Relaxed point defects in Cd2SnSiP4 (I-4)

Each is one defect in a periodic cell, named by the atoms that it adds and removes. Nearby atoms may have rearranged, and its site needn't be the most stable one. Unless it was free, the lattice is the bulk crystal's, which may come from another functional.

B in place of one Sn atom (BCd12P24Si6Sn5, charge +1), loosely relaxed in r2SCAN:
48
Lattice="2.905 -8.7151 -5.5242 2.905 8.7151 -5.5242 8.7151 -2.905 5.5242" pbc="T T T"
Cd 5.883 -2.871 -8.247
Si 8.565 0.01 -8.2
Cd 5.801 2.855 -8.175
P 4.26 -4.485 -6.99
P 7.155 -1.125 -6.81
P 4.494 1.058 -6.835
B 5.809 -0.037 -5.821
Cd 8.693 -2.87 -5.621
Cd 3.002 2.797 -5.625
Sn 5.769 -5.775 -5.454
Sn 11.632 -0.038 -5.503
Sn 5.804 5.829 -5.508
P 12.953 -4.313 -4.08
P 5.093 -0.844 -4.088
P 6.523 0.835 -4.094
P 4.505 4.187 -4.079
P 4.465 -7.359 -4.019
P 7.124 -4.17 -4.047
P 10.416 -1.667 -4.04
Cd 8.751 -0.07 -2.861
Cd 8.707 -5.795 -2.765
Si 5.947 -2.705 -2.81
Cd 2.889 0.026 -2.787
Si 5.673 2.731 -2.808
Si 11.602 2.883 -2.765
Si 11.773 -2.953 -2.727
Cd 8.646 5.803 -2.72
P 4.474 -4.013 -1.616
P 7.084 4.058 -1.573
P 10.291 -10.015 -1.488
P 7.13 -7.468 -1.463
P 10.284 -4.137 -1.476
P 1.342 -1.616 -1.516
P 10.279 1.546 -1.531
P 7.201 -1.531 -1.383
P 4.391 1.581 -1.38
Cd 6.075 -5.52 -0.334
Cd 11.371 -5.945 -0.164
Cd 0.008 -0.009 -0.013
Sn 8.698 2.855 -0.035
Sn 8.753 -2.855 0.065
Cd 5.74 -0.018 0.113
P 10.016 -7.188 1.546
P 7.418 -4.449 1.511
P 10.043 -1.268 1.488
P 7.409 1.334 1.505
P 4.087 -1.323 1.591
Si 8.718 0.016 2.779

B in place of one Sn atom (BCd24P48Si12Sn11, charge -1), loosely relaxed in r2SCAN:
96
Lattice="-8.7151 -8.7151 -5.5242 8.7151 -8.7151 -5.5242 5.8101 -5.8101 11.0483" pbc="T T T"
P 1.576 -16.073 -9.536
Cd -0.05 -14.611 -8.134
P -4.194 -12.921 -6.95
P 1.581 -12.901 -6.982
P 1.31 -18.467 -6.723
Cd 2.8 -20.219 -5.574
Cd -2.789 -14.622 -5.564
Cd 2.793 -14.618 -5.468
Sn -5.8 -11.626 -5.474
Sn 0.004 -11.597 -5.519
Sn 5.794 -11.627 -5.505
Cd 8.714 -8.728 -5.5
Cd -2.969 -8.728 -5.433
P 1.041 -16.104 -4.311
P 4.512 -19.004 -4.058
P -1.293 -13.183 -4.05
P 4.487 -13.235 -4.061
P 1.312 -9.992 -4.064
P -1.284 -7.353 -4.058
P 7.111 -10.074 -4.016
P -4.627 -10.019 -3.923
P 4.631 -7.375 -3.947
Cd 2.804 -17.38 -2.9
Si -0.02 -14.644 -2.885
Si 5.801 -14.525 -2.752
Cd -2.918 -11.613 -2.756
Cd 2.906 -11.616 -2.781
Si 0.01 -8.68 -2.765
Cd -2.911 -5.795 -2.759
Cd 2.942 -5.803 -2.743
Cd 8.75 -11.519 -2.608
Si -5.947 -8.678 -2.62
Si 5.936 -8.733 -2.632
P 1.33 -13.324 -1.594
P 4.5 -21.621 -1.47
P 4.448 -15.854 -1.528
P -1.357 -15.826 -1.502
P 7.12 -13.229 -1.458
P -1.316 -9.991 -1.494
P 4.481 -10.011 -1.467
P -4.487 -7.398 -1.464
P 1.332 -7.396 -1.462
P -1.325 -4.188 -1.469
P 7.39 -7.668 -1.199
Cd 0.021 -11.678 -0.08
Sn 2.931 -20.316 0.023
Cd 0.007 -17.41 -0.011
Cd 5.779 -17.433 0.009
Sn -2.915 -14.509 -0.014
Sn 2.923 -14.516 -0.036
Sn 8.706 -14.514 0.004
Sn -2.908 -8.714 -0.001
Sn 2.91 -8.705 0.009
B 8.707 -8.709 -0.006
Cd 0.009 -5.776 0.038
Cd 5.914 -11.509 0.053
P 7.67 -10.032 1.216
P 4.225 -12.918 1.449
P 1.602 -10.32 1.447
P 1.635 -16.084 1.48
P 7.411 -16.094 1.488
P -1.601 -12.949 1.468
P 10.016 -12.932 1.465
P -1.619 -7.135 1.481
P 4.196 -7.113 1.471
P 4.226 -18.778 1.556
P 1.584 -4.428 1.555
Si 8.751 -11.48 2.649
Cd 5.909 -8.741 2.616
Si 2.911 -17.417 2.791
Si 8.714 -17.413 2.78
Cd 0.013 -14.517 2.772
Cd 5.819 -14.488 2.784
Cd 11.622 -14.506 2.764
Si -2.899 -11.611 2.753
Si 2.916 -11.62 2.754
Cd 0.007 -8.722 2.75
Si 2.901 -5.796 2.773
P 7.434 -12.807 3.978
P -1.579 -10.318 4.048
P 4.278 -10.294 3.975
P 10.083 -10.299 4.041
P 4.215 -16.093 4.082
P 10.043 -16.109 4.063
P 1.591 -12.903 4.071
P 1.576 -7.103 4.052
P 4.193 -4.477 4.07
Cd 8.763 -14.421 5.536
Sn -0.014 -11.618 5.542
Sn 5.825 -11.591 5.493
Cd 2.933 -8.72 5.505
P 1.289 -10.023 6.997
P 7.119 -10.04 7.008
P 4.529 -7.379 7.009
Si 5.824 -8.709 8.297
P 7.164 -7.429 9.584
